Relaxed crystal structures

U2MnC3 (Immm), relaxed in r2SCAN:
{"group": "Immm", "cell": {"a": 3.35, "b": 3.796, "c": 12.547}, "sites": [["U", "4i", 0, 0, 0.3532], ["Mn", "2a", 0, 0, 0], ["C", "2d", 0.5, 0, 0.5], ["C", "4i", 0, 0, 0.1668]]}

U3BC2 (C2/m), relaxed in r2SCAN:
{"group": "C2/m", "cell": {"a": 10.766, "b": 3.476, "c": 4.704, "beta": 107.52}, "sites": [["B", "2a", 0, 0, 0], ["C", "4i", 0.8787, 0, 0.0952], ["U", "4i", 0.7068, 0, 0.2984], ["U", "2d", 0, 0.5, 0.5]]}

U4BC3 (C2/m), relaxed in r2SCAN:
{"group": "C2/m", "cell": {"a": 10.871, "b": 3.5, "c": 8.33, "beta": 134}, "sites": [["B", "2a", 0, 0, 0], ["C", "4i", 0.9177, 0, 0.0911], ["U", "4i", 0.7853, 0, 0.217], ["U", "4i", 0.637, 0, 0.3631], ["C", "2d", 0, 0.5, 0.5]]}

U3B2C (P3m1), relaxed in r2SCAN:
{"group": "P3m1", "cell": {"a": 3.286, "c": 8.813}, "sites": [["B", "1b", "1/3", "2/3", -0.0092], ["B", "1c", "2/3", "1/3", 0], ["U", "1a", 0, 0, 0.2213], ["C", "1b", "1/3", "2/3", 0.4099], ["U", "1c", "2/3", "1/3", 0.5712], ["U", "1a", 0, 0, 0.7779]]}

U4BC3 (C2/m), relaxed in r2SCAN:
{"group": "C2/m", "cell": {"a": 10.906, "b": 3.509, "c": 11.973, "beta": 93.45}, "sites": [["U", "4i", 0.8891, 0, 0.0356], ["C", "4i", 0.6963, 0, 0.1036], ["B", "4i", 0.5635, 0, 0.138], ["C", "4i", 0.4394, 0, 0.1918], ["U", "4i", 0.2442, 0, 0.2533], ["U", "4i", 0.0222, 0, 0.3256], ["C", "4i", 0.8163, 0, 0.3976], ["U", "4i", 0.6113, 0, 0.4641]]}

U4BC3 (C2/m), relaxed in r2SCAN:
{"group": "C2/m", "cell": {"a": 39.934, "b": 3.667, "c": 3.386, "beta": 91.19}, "sites": [["U", "4i", 0.0361, 0, 0.2596], ["U", "4i", 0.1561, 0, 0.21], ["U", "4i", 0.2813, 0, 0.2668], ["U", "4i", 0.4065, 0, 0.3044], ["B", "4i", 0.4904, 0, 0.2454], ["C", "4i", 0.0958, 0, 0.2026], ["C", "4i", 0.2174, 0, 0.2349], ["C", "4i", 0.345, 0, 0.2895]]}
